Relaxed surfaces of CsZr3F13 (R-3m)

Miller indices refer to the conventional cell with roughly a = 7.8 Å, c = 33.8 Å. A slab's termination, or an adsorbate's site, needn't be the most stable one. Unless it was free, the lattice is the bulk crystal's, which may come from another functional.

A (01-12) slab (4 Cs, 52 F and 12 Zr atoms), relaxed in r2SCAN+rVV10:
68
Lattice="7.7928 0 0 0 11.9606 0 0 0 30.2881" pbc="T T F"
F 1.827 6.336 8.667
F 6.388 4.675 9.032
F 1.137 9.245 9.216
F 6.381 10.75 9.529
F 2.075 3.805 9.557
F 4.181 6.629 9.584
F 6.444 7.902 9.856
Cs 7.575 1.969 9.954
Zr 2.355 5.57 10.315
Zr 5.939 5.943 10.408
Zr 7.584 9.604 10.502
F 0.279 6.237 10.688
F 4.249 4.734 10.942
F 0.483 11.293 11.264
F 6.63 4.579 11.852
F 2.731 6.847 11.937
F 1.191 8.762 11.946
F 1.477 4.465 11.991
F 5.445 6.967 12.121
F 6.454 9.259 12.245
F 0.01 2.518 12.9
F 3.993 8.815 13.129
Zr 0.09 4.384 13.557
Zr 2.126 7.985 13.635
F 1.343 6.057 13.92
Zr 5.811 8.014 13.901
F 6.651 6.051 14.015
Cs 0.047 11.828 14.12
F 0.06 8.256 14.165
F 2.083 9.851 14.278
F 6.041 3.601 14.351
F 1.716 3.475 14.542
F 3.945 6.843 14.454
F 5.777 9.818 14.693
F 5.912 1.41 15.595
F 2.181 7.753 15.746
F 7.744 4.386 15.835
F 5.648 7.628 15.937
F 1.814 1.378 16.01
F 3.837 2.972 16.123
Cs 3.85 11.361 16.168
F 5.038 5.177 16.273
Zr 5.878 3.214 16.388
F 2.554 5.171 16.368
Zr 1.77 3.243 16.653
Zr 3.806 6.844 16.731
F 7.696 2.413 17.159
F 3.886 8.71 17.388
F 5.236 1.969 18.043
F 6.244 4.261 18.167
F 2.706 2.466 18.342
F 2.419 6.764 18.297
F 1.166 4.381 18.351
F 5.059 6.649 18.436
F 3.413 11.896 19.024
F 7.441 6.494 19.346
F 3.617 4.991 19.6
Zr 4.105 1.624 19.786
Zr 5.75 5.285 19.88
Zr 1.541 5.658 19.974
Cs 4.114 9.26 20.334
F 5.245 3.326 20.432
F 7.508 4.599 20.704
F 1.822 7.423 20.731
F 5.309 0.478 20.759
F 2.76 1.983 21.072
F 5.301 6.553 21.256
F 2.07 4.892 21.621

A (01-12) slab (4 Cs, 52 F and 12 Zr atoms), relaxed in r2SCAN+rVV10:
68
Lattice="7.7928 0 0 0 11.9606 0 0 0 27.663" pbc="T T F"
F 2.156 4.328 7.759
F 5.637 4.328 7.759
F 1.376 10.05 7.859
F 6.416 10.05 7.859
F 3.896 6.575 8.201
Cs 0 2.062 8.561
F 1.314 7.563 8.575
F 6.479 7.563 8.575
F 0 5.46 8.692
Zr 0 9.379 8.998
Zr 2.117 5.75 9.061
Zr 5.676 5.75 9.061
F 3.896 4.803 9.791
F 0 11.188 9.828
F 1.324 4.592 10.598
F 6.468 4.592 10.598
F 2.564 6.879 10.748
F 5.228 6.879 10.748
F 1.277 9.01 10.783
F 6.516 9.01 10.783
F 0 2.572 11.522
F 3.896 8.831 11.783
Zr 0 4.394 12.294
Zr 2.051 8.036 12.441
Zr 5.742 8.036 12.441
F 1.232 6.077 12.657
F 6.56 6.077 12.657
Cs 0 11.786 12.661
F 0 8.289 12.885
F 1.733 3.547 13.122
F 6.06 3.547 13.122
F 3.896 6.863 13.142
F 2.099 9.848 13.217
F 5.693 9.848 13.217
F 1.797 1.38 14.446
F 5.996 1.38 14.446
F 0 4.365 14.521
F 2.163 7.682 14.541
F 5.629 7.682 14.541
F 3.896 2.939 14.778
F 2.664 5.151 15.006
F 5.129 5.151 15.006
Cs 3.896 11.403 15.002
Zr 1.846 3.192 15.222
Zr 5.947 3.192 15.222
Zr 3.896 6.834 15.369
F 0 2.397 15.88
F 3.896 8.656 16.141
F 2.619 2.218 16.88
F 5.173 2.218 16.88
F 1.332 4.349 16.915
F 6.461 4.349 16.915
F 2.572 6.636 17.065
F 5.221 6.636 17.065
F 3.896 0.041 17.835
F 0 6.425 17.872
Zr 1.779 5.478 18.602
Zr 6.013 5.478 18.602
Zr 3.896 1.849 18.665
F 3.896 5.768 18.971
F 2.583 3.665 19.088
F 5.21 3.665 19.088
Cs 3.896 9.166 19.102
F 0 4.653 19.462
F 2.52 1.178 19.804
F 5.273 1.178 19.804
F 1.741 6.9 19.904
F 6.052 6.9 19.904

A (0001) slab (2 Cs, 26 F and 6 Zr atoms), relaxed in r2SCAN+rVV10:
34
Lattice="7.7928 0 0 -3.8964 6.7487 0 0 0 26.9172" pbc="T T F"
Cs 0 0 8.469
F 2.118 1.223 9.798
F 5.675 1.223 9.798
F 3.896 4.303 9.798
F 3.896 0.232 11.31
F 2.149 3.258 11.31
F 5.644 3.258 11.31
F 0 1.46 11.354
F -2.632 6.019 11.354
F 2.632 6.019 11.354
Zr 2.072 1.196 11.762
Zr 5.721 1.196 11.762
Zr 3.896 4.357 11.762
F 3.896 2.25 12.58
F 2.474 0 13.459
F 5.318 0 13.459
F -1.237 2.143 13.459
F 1.237 2.143 13.459
F -2.659 4.606 13.459
F 2.659 4.606 13.459
F 0 4.499 14.338
Zr 0 2.392 15.155
Zr -1.825 5.553 15.155
Zr 1.825 5.553 15.155
F 1.265 0.73 15.563
F 6.528 0.73 15.563
F -1.747 3.49 15.607
F 1.747 3.49 15.607
F 3.896 5.288 15.563
F 0 6.517 15.607
F 0 2.446 17.12
F -1.778 5.526 17.12
F 1.778 5.526 17.12
Cs 0 0 18.448

A (01-15) slab (6 Cs, 78 F and 18 Zr atoms), relaxed in r2SCAN+rVV10:
102
Lattice="7.7928 0 0 3.8964 15.7902 0 0 0 32.5456" pbc="T T F"
F 7.794 8.186 8.235
F 7.787 10.829 8.227
Zr 7.793 9.517 9.591
F 6.37 13.664 9.751
F 9.214 13.678 9.759
Cs 3.898 4.243 10.056
F 6.039 8.467 10.123
F 9.547 8.469 10.124
F 1.759 5.962 10.481
F 6.035 5.962 10.482
F 6.433 10.94 10.506
F 9.154 10.944 10.498
F 3.896 13.544 10.636
Zr 5.749 12.723 11.276
Zr 9.836 12.725 11.276
F 3.897 7.219 11.433
F 3.897 11.386 11.483
F 7.793 8.618 11.772
Zr 1.813 7.307 11.895
Zr 5.98 7.307 11.895
F 7.793 12.835 11.868
F 7.793 6.289 12.274
F 2.649 9.165 12.478
F 5.144 9.165 12.478
F 5.627 14.247 12.526
F 9.96 14.244 12.531
Cs 3.898 0.389 12.847
F 3.897 3.347 12.885
F 2.629 5.642 12.951
F 5.165 5.642 12.951
F 5.638 11.621 13.122
F 9.946 11.619 13.12
Zr 3.896 10.493 13.542
F 6.364 7.607 13.971
F 9.221 7.607 13.971
Zr 3.897 4.708 14.348
F 2.184 3.548 14.763
F 5.609 3.548 14.763
F 3.895 11.92 14.908
Cs 3.898 14.865 14.866
F 2.635 9.571 14.989
F 5.157 9.57 14.989
F 2.131 1.052 15.076
F 5.663 1.052 15.076
F 2.656 6.025 15.448
F 5.136 6.025 15.448
F 7.792 8.906 15.701
Zr 5.96 7.893 16.005
Zr 9.625 7.892 16.005
F 7.793 2.314 16.051
F 7.792 6.563 16.138
F 3.897 3.717 16.407
Zr 2.064 2.387 16.54
Zr 5.729 2.387 16.54
F 3.896 7.966 16.495
F 3.897 1.374 16.845
F 1.24 4.254 17.098
F 6.553 4.255 17.098
F 6.026 9.228 17.47
F 9.558 9.227 17.47
F 1.262 0.709 17.557
F 6.532 0.709 17.557
F 3.898 14.15 17.638
Cs 3.894 11.205 17.68
F 1.712 6.732 17.783
F 6.08 6.732 17.783
Zr 7.793 5.572 18.197
F 2.468 2.673 18.575
F 5.325 2.673 18.575
Zr 3.897 15.577 19.004
F 9.947 14.449 19.423
F 5.64 14.451 19.425
F 1.268 4.638 19.595
F 6.524 4.637 19.595
F 7.792 6.933 19.661
Cs 7.791 9.89 19.698
F 5.625 11.826 20.015
F 9.958 11.823 20.019
F 1.247 1.115 20.068
F 6.545 1.115 20.068
F 3.896 3.99 20.271
Zr 2.083 2.973 20.65
Zr 5.709 2.973 20.65
F 7.793 13.235 20.677
F 3.896 1.662 20.774
F 7.793 3.061 21.112
F 3.896 14.683 21.063
Zr 5.749 13.345 21.27
Zr 9.837 13.347 21.27
F 3.896 12.526 21.91
F 6.431 15.126 22.048
F 9.152 15.13 22.04
F 2.138 4.317 22.065
F 5.654 4.318 22.064
F 2.142 1.811 22.422
F 5.65 1.812 22.422
Cs 7.792 6.036 22.49
F 6.371 12.392 22.787
F 9.216 12.406 22.795
Zr 3.897 0.763 22.954
F 3.895 2.094 24.311
F 7.799 15.241 24.319

A (02-21) slab (8 Cs, 104 F and 24 Zr atoms), relaxed in r2SCAN+rVV10 with the first 54 atoms held:
136
Lattice="7.7928 0 0 -3.8964 22.2782 0 0 0 30.006" pbc="T T F"
F 3.896 20.948 12.676
Zr 3.896 1.246 12.804
F 3.896 3.215 12.935
F -1.24 21.814 12.867
F 1.24 21.814 12.867
Zr -1.833 12.365 13.002
Zr 1.833 12.365 13.002
F -1.774 14.323 13.235
F 1.774 14.323 13.235
F 3.896 12.733 13.312
F 0 19.662 13.337
F -2.122 18.072 13.414
F 2.122 18.072 13.414
Zr -2.063 20.03 13.647
Zr 2.063 20.03 13.647
F 3.896 6.902 13.714
Zr 3.896 8.871 13.845
F 2.657 10.582 13.782
F 5.136 10.582 13.782
F 0 11.448 13.973
F 2.63 1.475 14.487
F 5.163 1.475 14.487
Cs 0 16.355 14.471
F 3.896 19.473 14.547
F 2.156 8.298 14.904
F 5.637 8.298 14.904
F -2.479 21.597 15.003
F 2.479 21.597 15.003
F -1.741 12.617 15.102
F 1.741 12.617 15.102
F 0 1.442 15.459
Cs 3.896 4.56 15.535
F -1.266 19.44 15.519
F 1.266 19.44 15.519
F 3.896 9.468 16.033
F -1.24 10.334 16.224
F 1.24 10.334 16.224
Zr 0 12.045 16.161
F 0 14.013 16.292
Zr 1.833 0.885 16.359
Zr 5.96 0.885 16.359
F 1.774 2.843 16.592
F 6.019 2.843 16.592
F 3.896 1.254 16.669
F 0 8.182 16.694
F 2.122 6.592 16.771
F 5.67 6.592 16.771
Zr 2.063 8.55 17.004
Zr 5.729 8.55 17.004
F 0 17.701 17.071
F -1.24 21.38 17.139
F 1.24 21.38 17.139
Zr 0 19.669 17.202
F 3.896 22.246 17.33
F 5.418 2.674 7.165
F 3.829 12.471 7.573
F 0.673 1.237 7.89
Cs -0.697 5.475 8.412
F 6.005 8.54 8.409
F 3.486 20.613 8.669
F 5.421 0.126 8.768
F 3.047 1.613 8.946
Zr 5.05 1.991 8.915
F 3.93 14.418 9.345
F 1.567 7.565 9.391
F 0.046 9.95 9.436
F 2.446 10.968 9.374
F 5.227 10.953 9.398
Zr 3.895 12.493 9.461
F 6.944 2.468 9.602
F 4.698 3.867 9.559
Zr 1.059 1.493 9.725
F 1.414 3.445 9.863
F -2.192 21.732 9.86
F 3.777 8.959 10.038
F 4.034 18.51 10.219
Zr 5.995 9.067 10.269
F 5.784 7.088 10.426
Zr 1.73 9.246 10.381
Zr 4.001 20.435 10.466
F 7.453 0.311 10.745
F 4.876 1.516 11.08
F 2.587 12.876 11.082
F 5.195 12.924 11.093
Cs 3.201 5.582 11.18
F -0.013 8.473 11.3
F 2.193 19.901 11.484
F 2.253 1.6 11.563
F -1.444 10.774 11.63
F -2.075 19.813 11.57
F 1.363 10.793 11.703
Cs 3.917 16.067 11.846
F 0.004 12.926 12.101
F 2.481 8.529 12.184
F 5.041 8.704 12.176
F -1.145 12.211 17.83
F 1.415 12.386 17.822
F 3.893 7.989 17.905
Cs -0.02 4.848 18.16
F 2.533 10.122 18.303
F 5.972 1.102 18.436
F 5.34 10.141 18.376
F 1.644 19.315 18.443
F 1.703 1.015 18.522
F 3.91 12.443 18.706
Cs 0.696 15.334 18.826
F -1.298 7.991 18.913
F 1.31 8.04 18.924
F -0.979 19.399 18.926
F -3.557 20.604 19.261
Zr 7.688 0.481 19.54
Zr 2.167 11.669 19.625
F -1.888 13.827 19.58
Zr 5.695 11.849 19.737
F -0.137 2.405 19.787
F 0.119 11.956 19.968
F 2.483 17.471 20.143
F 2.192 21.462 20.146
Zr 2.838 19.422 20.281
F -0.801 17.048 20.447
F -3.048 18.447 20.404
Zr 0.002 8.423 20.545
F 1.451 9.948 20.632
F -1.331 9.962 20.607
F 3.85 10.965 20.57
F 2.329 13.35 20.615
F -0.034 6.497 20.661
Zr -1.154 18.924 21.091
F 0.849 19.302 21.06
F -1.525 20.79 21.238
F 0.41 0.302 21.336
F -2.109 12.375 21.597
Cs 4.594 15.44 21.594
F 3.223 19.678 22.116
F 0.067 8.444 22.433
F -1.522 18.241 22.841
